Relaxed point defects in WTiHf2C4 (P2/m)

Each is one defect in a periodic cell, named by the atoms that it adds and removes. Nearby atoms may have rearranged, and its site needn't be the most stable one. Unless it was free, the lattice is the bulk crystal's, which may come from another functional.

One C vacancy (C35Hf18Ti9W9), relaxed in r2SCAN:
71
Lattice="-7.3087 -3.1676 5.162 0 -9.5028 0 9.1465 -3.1676 5.2063" pbc="T T T"
W 0.017 -3.165 0.048
C -1.734 -9.496 1.299
C -1.727 -6.345 1.303
C 0.859 -4.777 1.269
C -1.756 -3.165 1.301
C 0.851 -1.557 1.273
Ti -0.918 -11.067 2.599
Ti -0.898 -4.777 2.576
Hf -3.645 -3.18 2.585
Hf 1.814 -3.168 2.574
Hf 1.883 -9.55 2.66
Ti -1.004 -7.914 2.7
Hf 1.894 -6.287 2.653
C -2.699 -11.078 3.915
C 2.806 -11.089 3.915
C -0.055 -9.499 3.864
C 5.419 -9.501 3.89
C -2.661 -7.922 3.894
C 2.805 -7.918 3.923
C -0.053 -6.341 3.862
C 5.42 -6.339 3.885
C -2.682 -4.754 3.899
C 2.809 -4.748 3.913
C -0.068 -3.167 3.872
C 5.417 -3.166 3.891
W 3.635 -3.155 5.135
Hf -4.501 -11.093 5.151
Hf 0.905 -11.087 5.193
Hf 6.438 -11.083 5.209
W -1.811 -9.537 5.215
W 3.662 -9.472 5.21
Hf -4.551 -7.924 5.164
Hf 0.899 -7.921 5.181
Hf 6.387 -7.917 5.204
W 3.669 -6.379 5.21
W -1.834 -6.252 5.174
Hf 6.37 -4.757 5.201
Hf -4.576 -4.74 5.174
Hf 0.915 -4.747 5.187
W -1.825 -3.22 5.172
C -3.589 -12.67 6.487
C 1.91 -12.668 6.491
C -0.972 -11.068 6.451
C 4.511 -11.091 6.453
C -3.587 -9.508 6.491
C 1.901 -9.503 6.495
C -0.981 -7.937 6.45
C 4.515 -7.916 6.471
C -3.577 -6.331 6.475
C 1.903 -6.337 6.492
C -0.963 -4.754 6.459
C 4.505 -4.75 6.456
Hf -0.015 -12.681 7.747
Ti 2.765 -11.088 7.749
Ti -2.715 -7.924 7.744
Ti 2.747 -14.255 7.802
Hf 5.468 -12.675 7.765
Ti -2.735 -11.086 7.761
Hf 0.036 -9.504 7.805
Hf 5.481 -9.486 7.785
Ti 2.765 -7.919 7.766
Hf -0.016 -6.324 7.753
Ti -2.729 -4.754 7.753
C 1.015 -14.254 9.132
C 3.59 -12.675 9.075
C 0.989 -11.108 9.095
C 3.595 -9.505 9.066
C 0.98 -7.898 9.098
C 3.588 -6.328 9.081
W 1.804 -12.526 10.281
W 1.794 -6.481 10.29
